Relaxed structures from a DFT study of interstitial H near the interface of Si3N4 on Si(001)

They can include metastable forms and reference structures, such as a clean host or a free molecule. Learned potentials proposed many of the starting structures, and made any amorphous part.

A periodic cell (H19N72Si163, charge +1), relaxed in r2SCAN:
254
Lattice="11.5491 0 0 0 11.5491 0 0.5542 0.4135 28.1478" pbc="T T T"
N 6.859 3.527 0.022
N 11.397 5.028 0.083
Si 6.568 8.948 0.062
N 6.557 10.637 0.125
H 0.112 5.986 0.279
N 4.039 3.936 0.465
N 4.159 0.22 0.574
Si 9.716 0.452 0.812
Si 9.924 4.551 0.978
Si 9.72 8.458 0.984
Si 2.48 3.464 1.149
Si 5.643 3.797 1.214
Si 2.55 11.519 1.243
Si 2.813 7.726 1.325
Si 5.647 11.415 1.419
Si 5.208 7.829 1.55
Si 9.97 2.367 2.222
Si 2.124 5.666 2.343
Si 9.767 6.382 2.377
Si 5.886 5.805 2.51
Si 9.629 10.201 2.49
Si 5.993 1.918 2.579
Si 2.163 9.637 2.577
Si 2.267 1.807 2.706
Si 5.716 9.676 2.932
Si 8.037 2.162 3.725
Si 0.184 6.054 3.7
Si 0.202 2.148 3.791
Si 7.872 6.048 3.773
Si 0.1 9.884 3.769
Si 3.965 5.771 3.886
Si 7.823 9.847 3.957
Si 4.146 1.931 4.055
Si 3.838 9.733 4.221
Si 0.183 4.11 5.11
Si 7.928 4.078 5.117
Si 0.166 7.926 5.14
Si 0.165 0.224 5.194
Si 7.892 0.271 5.225
Si 7.851 7.885 5.241
Si 4.045 3.927 5.3
Si 3.947 7.699 5.316
Si 4.003 0.122 5.492
Si 9.827 4.06 6.514
Si 9.808 0.18 6.598
Si 2.062 4.032 6.562
Si 6.018 4.032 6.557
Si 2.02 7.846 6.611
Si 5.928 7.838 6.596
Si 9.808 7.86 6.55
Si 2.012 0.203 6.687
Si 6.011 0.187 6.681
Si 9.811 2.152 7.911
Si 9.812 5.95 7.931
Si 9.805 9.769 7.946
Si 5.975 2.148 7.975
Si 2.038 2.154 7.983
Si 2.053 5.933 7.957
Si 5.965 5.932 7.954
Si 2.066 9.768 7.971
Si 5.97 9.757 7.969
Si 4.007 2.156 9.29
Si 7.909 2.151 9.308
Si 11.684 2.152 9.343
Si 11.709 5.933 9.332
Si 4.008 5.958 9.283
Si 7.885 5.95 9.304
Si 7.882 9.741 9.332
Si 11.714 9.747 9.346
Si 4.018 9.776 9.3
Si 4.016 0.187 10.589
Si 7.89 0.185 10.593
Si 11.713 0.177 10.618
Si 3.999 4.071 10.675
Si 7.88 4.068 10.702
Si 11.712 4.062 10.735
Si 4.015 7.85 10.693
Si 7.869 7.821 10.729
Si 11.724 7.819 10.738
Si 2.102 0.207 11.947
Si 5.951 0.225 11.913
Si 5.919 4.084 12.032
Si 9.796 11.674 11.957
Si 2.109 4.082 12.085
Si 9.792 4.074 12.08
Si 2.117 7.834 12.11
Si 5.919 7.834 12.093
Si 9.791 7.785 12.095
Si 2.143 2.105 13.341
Si 5.889 2.127 13.304
Si 9.799 2.062 13.255
Si 9.79 9.758 13.341
Si 2.073 9.858 13.319
Si 5.982 9.876 13.271
Si 5.887 5.912 13.544
Si 2.14 5.933 13.586
Si 9.796 5.921 13.579
Si 7.856 2.018 14.529
Si 11.721 2.032 14.577
Si 4.048 10.02 14.558
Si 7.867 9.745 14.678
Si 11.702 9.777 14.696
Si 4.027 2.2 14.771
Si 7.81 5.851 14.912
Si 11.758 5.93 14.962
Si 4.032 5.922 15.09
Si 4.145 8.208 15.946
Si 7.859 11.722 15.937
Si 11.616 11.728 15.992
Si 4.022 0.287 16.1
Si 7.865 3.747 16.068
Si 11.709 3.805 16.076
Si 7.773 7.87 16.143
Si 11.836 7.974 16.226
Si 4.004 3.813 16.551
H 9.62 9.797 17.146
Si 9.692 0.705 17.305
Si 9.797 3.177 17.275
Si 9.743 8.305 17.299
Si 2.373 8.642 17.346
Si 1.979 11.789 17.323
Si 6.026 11.702 17.384
Si 5.911 8.531 17.462
Si 6.173 3.224 17.634
Si 1.81 3.35 17.695
N 6.055 10.136 18.185
N 2.131 10.239 18.194
N 1.61 1.645 18.441
N 6.273 1.553 18.452
N 2.783 7.432 18.541
N 5.669 7.382 18.748
H 6.393 6.67 18.802
N 9.808 4.027 18.862
N 6.653 4.339 18.94
N 1.342 4.544 18.931
H 11.594 7.201 18.9
H 6.786 10.1 18.906
N 4.026 5.103 19.436
Si 4.193 6.835 19.405
N 11.146 9.89 19.422
Si 9.943 11.163 19.422
Si 1.371 7.328 19.53
Si 9.821 8.707 19.606
Si 8.231 4.076 19.663
Si 11.327 4.282 19.743
Si 1.256 10.091 19.68
Si 0.746 1.425 19.97
N 8.774 10.083 20.134
Si 6.428 1.687 20.205
Si 5.378 4.302 20.184
H 2.671 11.816 20.168
Si 2.48 4.899 20.258
N 10.737 0.784 20.354
N 1.668 8.75 20.539
N 7.834 2.622 20.601
N 0.491 2.943 20.628
H 10.137 1.524 20.722
N 5.11 2.701 20.697
N 1.793 11.584 20.653
N 1.747 6.337 20.819
N 9.307 7.762 20.983
H 6.158 8.684 21.017
H 3.977 10.098 20.97
N 8.401 5.05 21.083
N 4.161 7.175 21.186
N 10.959 5.078 21.269
N 6.012 0.564 21.505
Si 2.582 7.716 21.537
H 6.533 5.782 21.609
Si 8.374 9.214 21.608
N 5.789 5.097 21.664
Si 9.599 6.154 21.686
N 6.647 9.22 21.734
N 3.096 4.369 21.804
N 4.027 10.388 21.945
Si 11.256 3.498 22.035
Si 8.311 3.585 21.983
Si 4.927 1.807 22.166
Si 4.298 5.703 22.214
Si 5.752 10.577 22.307
N 3.2 1.566 22.376
N 9.798 2.757 22.357
Si 2.747 11.463 22.376
H 11.595 8.789 22.526
Si 2.519 3.113 22.839
H 11.019 11.583 22.813
N 11.31 7.971 23.052
N 2.41 8.086 23.118
N 0.833 3.026 23.195
N 8.977 9.535 23.238
N 9.297 6.415 23.419
N 8.014 3.803 23.693
N 5.46 2.035 23.823
Si 9.823 8.078 23.845
N 2.099 10.827 23.846
N 10.899 11.511 23.822
N 8.236 0.94 23.855
Si 9.119 2.409 23.893
N 4.224 5.944 23.914
Si 1.105 7.423 23.937
N 6.076 10.821 24.013
N 1.365 5.781 24.08
H 4.464 7.924 24.227
Si 9.232 11.072 24.191
N 3.091 3.526 24.374
Si 2.682 9.215 24.354
Si 6.607 0.882 24.459
H 0.607 5.272 24.532
Si 8.397 5.32 24.48
Si 2.832 5.203 24.749
N 4.321 8.812 24.7
Si 11.999 2.747 24.831
Si 0.785 11.544 24.807
N 7.049 6.295 24.883
Si 5.501 5.64 25.022
N 10.294 2.514 25.054
Si 4.476 2.795 25.078
N 1.409 8.42 25.338
Si 5.578 9.761 25.3
N 1.301 1.486 25.532
N 10.103 8.391 25.564
N 5.244 4.139 25.793
N 11.958 4.087 25.889
N 8.812 10.831 25.86
N 9.119 4.874 26.006
N 6.587 1.011 26.196
Si 10.317 3.719 26.244
N 11.888 10.704 26.166
N 3.93 1.725 26.311
N 6.99 8.835 26.281
Si 11.667 9.025 26.283
Si 6.777 7.072 26.446
Si 8.822 9.219 26.366
N 2.818 5.34 26.484
N 4.749 10.58 26.514
N 5.198 6.519 26.568
Si 2.313 1.716 26.948
Si 5.043 0.631 27.006
H 4.07 10.026 27.02
Si 8.01 11.935 27.043
Si 4.446 5.065 27.076
Si 1.42 4.575 27.158
H 10.279 3.24 27.622
Si 8.588 5.074 27.68
N 7.803 6.578 27.684
Si 12.003 11.069 27.848
N 9.05 1.324 27.9
N 2.062 3.182 27.933
H 2.993 8.327 28.04
N 11.611 9.235 28.044
N 2.042 11.881 27.995
H 7.752 2.973 28.12
H 8.388 7.306 28.083
N 8.847 8.998 28.073

A periodic cell (H19N72Si163, charge +1), relaxed in r2SCAN:
254
Lattice="11.5491 0 0 0 11.5491 0 0.5542 0.4135 28.1478" pbc="T T T"
N 6.859 3.527 0.026
N 11.401 5.024 0.088
Si 6.564 8.949 0.05
N 6.556 10.637 0.12
H 0.108 5.987 0.271
N 4.038 3.931 0.467
N 4.159 0.22 0.572
Si 9.714 0.455 0.8
Si 9.924 4.553 0.979
Si 9.718 8.463 0.976
Si 2.48 3.458 1.148
Si 5.642 3.796 1.216
Si 2.551 11.516 1.239
Si 2.813 7.723 1.325
Si 5.648 11.414 1.413
Si 5.209 7.83 1.546
Si 9.968 2.366 2.218
Si 2.125 5.662 2.342
Si 9.768 6.386 2.375
Si 5.885 5.806 2.508
Si 9.63 10.204 2.484
Si 5.994 1.916 2.578
Si 2.164 9.634 2.576
Si 2.268 1.802 2.706
Si 5.717 9.676 2.928
Si 8.037 2.161 3.724
Si 0.184 6.055 3.698
Si 0.201 2.146 3.787
Si 7.872 6.049 3.771
Si 0.099 9.883 3.765
Si 3.966 5.77 3.886
Si 7.824 9.847 3.953
Si 4.147 1.929 4.055
Si 3.84 9.732 4.219
Si 0.182 4.108 5.107
Si 7.929 4.078 5.115
Si 0.166 7.926 5.138
Si 0.165 0.222 5.191
Si 7.893 0.27 5.224
Si 7.852 7.885 5.24
Si 4.047 3.927 5.3
Si 3.949 7.698 5.316
Si 4.005 0.12 5.492
Si 9.828 4.059 6.513
Si 9.809 7.859 6.549
Si 9.809 0.179 6.597
Si 2.062 4.031 6.559
Si 6.02 4.032 6.559
Si 2.02 7.847 6.609
Si 5.93 7.838 6.597
Si 2.012 0.202 6.685
Si 6.013 0.186 6.682
Si 9.812 2.151 7.911
Si 9.813 5.949 7.931
Si 9.806 9.769 7.946
Si 5.977 2.147 7.976
Si 2.038 2.153 7.98
Si 2.053 5.932 7.953
Si 5.968 5.933 7.957
Si 2.067 9.767 7.969
Si 5.972 9.755 7.971
Si 4.007 2.155 9.288
Si 7.911 2.15 9.31
Si 11.686 2.151 9.343
Si 11.711 5.933 9.331
Si 4.006 5.959 9.279
Si 7.89 5.95 9.308
Si 7.886 9.741 9.334
Si 11.716 9.747 9.346
Si 4.018 9.775 9.299
Si 4.017 0.186 10.588
Si 7.893 0.185 10.598
Si 11.715 0.177 10.619
Si 3.997 4.072 10.671
Si 7.882 4.066 10.707
Si 11.714 4.062 10.734
Si 4.014 7.848 10.691
Si 7.88 7.823 10.733
Si 11.727 7.819 10.738
Si 2.103 0.204 11.948
Si 5.949 0.224 11.914
Si 5.914 4.086 12.03
Si 9.8 11.672 11.962
Si 2.11 4.083 12.085
Si 9.797 4.074 12.084
Si 2.116 7.835 12.113
Si 5.923 7.83 12.083
Si 9.803 7.791 12.106
Si 2.147 2.105 13.339
Si 5.882 2.129 13.302
Si 9.802 2.061 13.258
Si 2.073 9.859 13.325
Si 5.987 9.867 13.262
Si 9.805 9.766 13.359
Si 5.892 5.917 13.539
Si 2.14 5.933 13.589
Si 9.799 5.92 13.584
Si 7.851 2.023 14.52
Si 4.056 10.005 14.549
Si 11.73 2.026 14.579
Si 7.866 9.732 14.67
Si 11.718 9.786 14.727
Si 4.021 2.197 14.778
Si 7.811 5.851 14.913
Si 11.761 5.938 14.973
Si 4.037 5.947 15.082
Si 7.841 11.717 15.905
Si 4.13 8.22 15.97
Si 11.62 11.75 16.032
Si 4.037 0.267 16.091
Si 7.863 3.746 16.065
Si 11.683 3.796 16.075
Si 7.77 7.866 16.146
Si 11.837 7.975 16.249
Si 4.036 3.847 16.529
H 9.61 9.784 17.142
Si 9.656 0.68 17.286
Si 9.781 3.154 17.286
Si 9.738 8.294 17.309
Si 2.017 11.714 17.331
Si 2.36 8.644 17.39
Si 6.035 11.695 17.384
Si 5.911 8.527 17.468
Si 6.182 3.222 17.64
Si 1.844 3.475 17.649
N 6.072 10.132 18.183
N 2.114 10.226 18.25
N 6.275 1.55 18.447
N 1.809 1.628 18.538
N 2.77 7.416 18.554
N 5.658 7.376 18.744
H 6.395 6.68 18.826
N 9.804 3.996 18.873
N 6.651 4.335 18.943
N 1.339 4.545 18.946
H 11.585 7.184 18.916
H 6.797 10.096 18.912
H 2.721 1.66 19.022
N 4.017 5.095 19.436
Si 4.186 6.829 19.413
N 11.128 9.888 19.441
Si 9.905 11.131 19.384
Si 1.358 7.332 19.555
Si 9.819 8.696 19.617
Si 8.224 4.069 19.675
Si 11.325 4.252 19.755
Si 1.24 10.137 19.785
N 8.742 10.061 20.118
N 10.635 0.871 20.2
Si 0.726 1.336 20.151
Si 6.418 1.678 20.211
Si 5.369 4.293 20.186
Si 2.479 4.907 20.282
H 10.011 1.658 20.358
N 7.823 2.616 20.61
N 0.51 2.923 20.65
N 1.648 8.737 20.552
N 5.09 2.688 20.677
N 1.746 6.337 20.836
N 1.585 11.526 20.821
H 4.008 10.255 20.87
N 9.298 7.75 20.986
H 6.132 8.66 21.033
N 8.399 5.043 21.089
N 4.164 7.165 21.187
N 10.958 5.063 21.264
N 5.994 0.554 21.496
Si 2.591 7.729 21.543
H 6.534 5.762 21.611
Si 8.351 9.205 21.607
N 5.784 5.084 21.664
Si 9.6 6.147 21.691
N 6.626 9.211 21.735
N 3.098 4.366 21.814
N 3.994 10.389 21.882
Si 8.304 3.58 21.996
Si 11.252 3.492 22.051
Si 4.891 1.787 22.155
Si 4.297 5.698 22.222
Si 5.709 10.564 22.296
Si 2.666 11.459 22.259
N 3.172 1.568 22.351
N 9.792 2.766 22.37
H 11.601 8.775 22.516
Si 2.513 3.102 22.843
H 11.039 11.521 22.806
N 11.313 7.962 23.049
N 2.417 8.077 23.125
N 0.828 3.03 23.209
N 8.974 9.53 23.229
N 9.298 6.406 23.421
N 8.001 3.797 23.704
N 8.229 0.934 23.848
N 5.445 2.026 23.808
Si 9.826 8.075 23.839
N 2.106 10.829 23.818
N 10.9 11.507 23.814
Si 9.114 2.402 23.901
N 4.226 5.94 23.919
Si 1.109 7.422 23.94
N 6.059 10.815 24
N 1.363 5.778 24.087
H 4.448 7.914 24.242
Si 9.233 11.071 24.181
Si 2.678 9.235 24.338
Si 6.595 0.875 24.443
N 3.089 3.521 24.376
H 0.606 5.269 24.537
Si 8.396 5.315 24.484
N 4.314 8.814 24.694
Si 11.992 2.737 24.84
Si 2.831 5.197 24.75
Si 0.804 11.532 24.786
N 7.049 6.293 24.884
Si 5.502 5.633 25.024
N 10.286 2.503 25.066
Si 4.474 2.788 25.072
N 1.409 8.423 25.335
Si 5.57 9.761 25.292
N 1.302 1.479 25.53
N 10.102 8.39 25.558
N 5.244 4.131 25.792
N 11.953 4.079 25.897
N 8.813 10.83 25.853
N 9.117 4.871 26.011
N 6.582 1.004 26.183
N 11.894 10.706 26.155
N 3.93 1.722 26.311
Si 10.312 3.712 26.251
N 6.988 8.834 26.279
Si 11.668 9.028 26.274
Si 6.775 7.071 26.445
Si 8.823 9.219 26.359
N 2.818 5.333 26.487
N 4.752 10.574 26.517
N 5.199 6.511 26.57
Si 2.312 1.711 26.943
Si 5.042 0.627 27.001
H 4.054 10.027 27.004
Si 8.007 11.935 27.031
Si 4.446 5.056 27.075
Si 1.419 4.57 27.16
H 10.276 3.244 27.633
Si 8.587 5.076 27.683
N 7.801 6.579 27.686
Si 12.002 11.071 27.834
N 9.043 1.325 27.893
N 2.061 3.176 27.936
H 2.989 8.324 28.041
N 11.607 9.24 28.037
N 2.042 11.878 27.995
H 7.751 2.972 28.119
H 8.39 7.307 28.078
N 8.845 8.999 28.067

A periodic cell (H19N72Si163, charge +1), relaxed in r2SCAN:
254
Lattice="11.5491 0 0 0 11.5491 0 0.5542 0.4135 28.1478" pbc="T T T"
N 6.867 3.526 0.031
N 11.41 5.018 0.088
Si 6.576 8.946 0.055
N 6.572 10.635 0.13
H 0.114 5.984 0.262
N 4.045 3.927 0.474
N 4.17 0.216 0.58
Si 9.726 0.452 0.804
Si 9.935 4.549 0.983
Si 9.727 8.46 0.985
Si 2.486 3.455 1.15
Si 5.65 3.795 1.22
Si 2.561 11.514 1.244
Si 2.82 7.724 1.325
Si 5.659 11.411 1.42
Si 5.215 7.832 1.548
Si 9.977 2.367 2.219
Si 2.13 5.664 2.342
Si 9.775 6.384 2.378
Si 5.891 5.807 2.509
Si 9.635 10.205 2.488
Si 6.001 1.916 2.581
Si 2.169 9.634 2.578
Si 2.272 1.802 2.708
Si 5.722 9.675 2.934
Si 8.044 2.167 3.723
Si 0.19 6.06 3.7
Si 0.208 2.153 3.789
Si 7.877 6.053 3.771
Si 0.104 9.888 3.767
Si 3.969 5.776 3.885
Si 7.829 9.852 3.955
Si 4.151 1.935 4.053
Si 3.844 9.738 4.22
Si 0.186 4.115 5.108
Si 7.932 4.084 5.113
Si 0.169 7.932 5.14
Si 0.169 0.23 5.19
Si 7.896 0.278 5.22
Si 7.856 7.891 5.239
Si 4.048 3.932 5.297
Si 3.952 7.704 5.317
Si 4.006 0.128 5.488
Si 9.83 4.069 6.512
Si 9.812 0.192 6.591
Si 2.065 4.041 6.559
Si 6.021 4.039 6.551
Si 5.933 7.849 6.595
Si 2.023 7.856 6.61
Si 9.811 7.87 6.551
Si 2.014 0.214 6.682
Si 6.014 0.199 6.673
Si 9.812 2.161 7.908
Si 5.967 5.939 7.947
Si 9.811 5.959 7.93
Si 9.806 9.786 7.94
Si 2.039 2.164 7.98
Si 5.975 2.157 7.97
Si 2.055 5.942 7.954
Si 2.068 9.781 7.966
Si 5.972 9.773 7.961
Si 4.008 2.167 9.285
Si 7.907 2.161 9.303
Si 11.685 2.164 9.34
Si 11.71 5.947 9.327
Si 4.012 5.971 9.276
Si 7.881 5.958 9.301
Si 4.021 9.796 9.292
Si 7.883 9.771 9.323
Si 11.715 9.767 9.338
Si 4.018 0.202 10.589
Si 7.888 0.207 10.604
Si 11.713 0.193 10.62
Si 4.003 4.083 10.667
Si 7.876 4.072 10.7
Si 11.711 4.075 10.729
Si 7.861 7.848 10.7
Si 11.721 7.839 10.725
Si 4.019 7.869 10.678
Si 2.103 0.222 11.947
Si 5.944 0.244 11.925
Si 5.915 4.091 12.033
Si 9.799 11.693 11.965
Si 2.111 4.1 12.073
Si 9.79 4.08 12.074
Si 9.775 7.815 12.062
Si 2.119 7.867 12.088
Si 5.924 7.876 12.074
Si 2.152 2.129 13.335
Si 5.877 2.141 13.328
Si 9.809 2.08 13.273
Si 9.772 9.767 13.333
Si 2.074 9.876 13.322
Si 5.968 9.899 13.29
Si 5.916 5.952 13.5
Si 9.761 5.953 13.533
Si 2.139 5.965 13.552
Si 7.856 2.019 14.536
Si 11.751 2.031 14.591
Si 4.032 10.068 14.586
Si 7.86 9.758 14.686
Si 11.688 9.769 14.672
Si 4.002 2.209 14.806
Si 7.808 5.876 14.911
Si 11.724 6.006 14.883
Si 4.062 6.026 15.011
Si 11.635 3.89 16.002
Si 4.13 8.253 15.97
Si 7.857 11.732 15.952
Si 11.612 11.699 15.979
Si 7.875 3.757 16.057
Si 3.981 0.304 16.176
Si 7.768 7.885 16.155
Si 11.824 7.982 16.225
Si 4.127 3.97 16.456
H 9.624 9.797 17.153
Si 9.702 0.672 17.326
Si 9.79 3.162 17.286
Si 9.741 8.305 17.315
Si 1.914 4.079 17.414
Si 2.351 8.587 17.395
Si 1.923 11.627 17.404
Si 6.021 11.709 17.398
Si 5.904 8.538 17.478
Si 6.214 3.233 17.658
H 0.67 1.842 18.018
N 6.069 10.141 18.195
N 2.103 10.124 18.265
N 6.285 1.569 18.456
N 2.747 7.343 18.549
N 1.3 1.264 18.574
N 5.636 7.367 18.735
N 9.802 4.006 18.865
N 1.338 4.562 18.945
H 6.396 6.702 18.853
H 11.583 7.155 18.936
H 6.805 10.104 18.913
N 6.662 4.337 18.962
N 4.02 5.064 19.449
Si 4.178 6.802 19.419
N 11.126 9.891 19.483
Si 9.911 11.149 19.495
Si 1.353 7.294 19.583
Si 9.821 8.701 19.622
Si 8.234 4.064 19.692
Si 11.315 4.223 19.752
Si 1.249 10.108 19.819
N 8.719 10.039 20.118
Si 0.675 1.243 20.212
Si 6.43 1.673 20.23
Si 5.38 4.275 20.206
Si 2.494 4.87 20.315
N 10.578 0.776 20.492
N 7.834 2.616 20.629
N 0.499 2.895 20.626
N 1.651 8.692 20.567
N 5.114 2.68 20.712
H 9.968 1.531 20.797
N 1.758 6.3 20.862
H 4.024 10.246 20.893
N 1.594 11.464 20.89
N 9.311 7.742 20.99
N 8.41 5.044 21.099
H 6.135 8.64 21.057
N 4.169 7.142 21.192
N 10.969 5.053 21.255
N 6.011 0.535 21.506
H 6.537 5.774 21.607
Si 2.599 7.703 21.564
Si 8.357 9.187 21.617
N 5.802 5.081 21.673
Si 9.616 6.143 21.694
N 3.119 4.336 21.835
N 6.633 9.183 21.761
N 4.014 10.364 21.908
Si 11.271 3.488 22.045
Si 8.306 3.588 22.013
Si 4.903 1.766 22.17
Si 4.312 5.682 22.235
Si 5.725 10.546 22.311
Si 2.681 11.428 22.286
N 3.19 1.539 22.383
N 9.801 2.789 22.39
H 11.618 8.773 22.533
H 11.049 11.522 22.811
Si 2.531 3.069 22.861
N 11.33 7.957 23.061
N 2.436 8.061 23.145
N 0.84 3.01 23.206
N 8.986 9.521 23.237
N 9.315 6.399 23.427
N 8.002 3.794 23.721
N 5.463 2.016 23.821
Si 9.84 8.069 23.848
N 10.918 11.496 23.823
N 8.244 0.928 23.854
Si 9.12 2.401 23.913
N 4.24 5.925 23.929
N 2.131 10.808 23.855
Si 1.122 7.41 23.954
N 6.077 10.804 24.014
N 1.376 5.764 24.089
Si 9.251 11.065 24.187
H 4.47 7.903 24.256
N 3.098 3.507 24.392
Si 2.695 9.217 24.363
Si 6.611 0.865 24.453
H 0.618 5.253 24.535
Si 8.409 5.313 24.493
N 4.331 8.798 24.716
Si 12 2.724 24.841
Si 2.842 5.184 24.756
Si 0.818 11.516 24.797
N 7.062 6.289 24.893
Si 5.518 5.622 25.034
N 10.295 2.495 25.076
Si 4.489 2.777 25.082
Si 5.585 9.752 25.305
N 1.422 8.403 25.355
N 1.31 1.469 25.537
N 10.114 8.382 25.569
N 5.256 4.122 25.802
N 11.966 4.07 25.896
N 8.826 10.825 25.86
N 9.133 4.869 26.02
N 6.596 0.998 26.193
N 11.903 10.693 26.167
N 3.942 1.713 26.32
Si 10.327 3.708 26.257
N 7.001 8.829 26.29
Si 11.68 9.016 26.287
Si 8.836 9.214 26.366
N 2.828 5.328 26.492
Si 6.787 7.065 26.455
N 4.769 10.565 26.532
N 5.213 6.503 26.579
Si 2.322 1.704 26.946
Si 5.055 0.62 27.01
H 4.068 10.02 27.017
Si 8.021 11.93 27.038
Si 4.455 5.05 27.081
Si 1.429 4.563 27.161
H 10.294 3.245 27.641
Si 8.598 5.072 27.69
N 7.812 6.575 27.696
Si 12.014 11.063 27.843
N 9.056 1.325 27.898
N 2.07 3.17 27.939
H 2.997 8.326 28.042
N 2.052 11.873 28.001
H 7.757 2.97 28.123
H 8.404 7.304 28.083
N 8.857 8.996 28.075
N 11.62 9.231 28.051
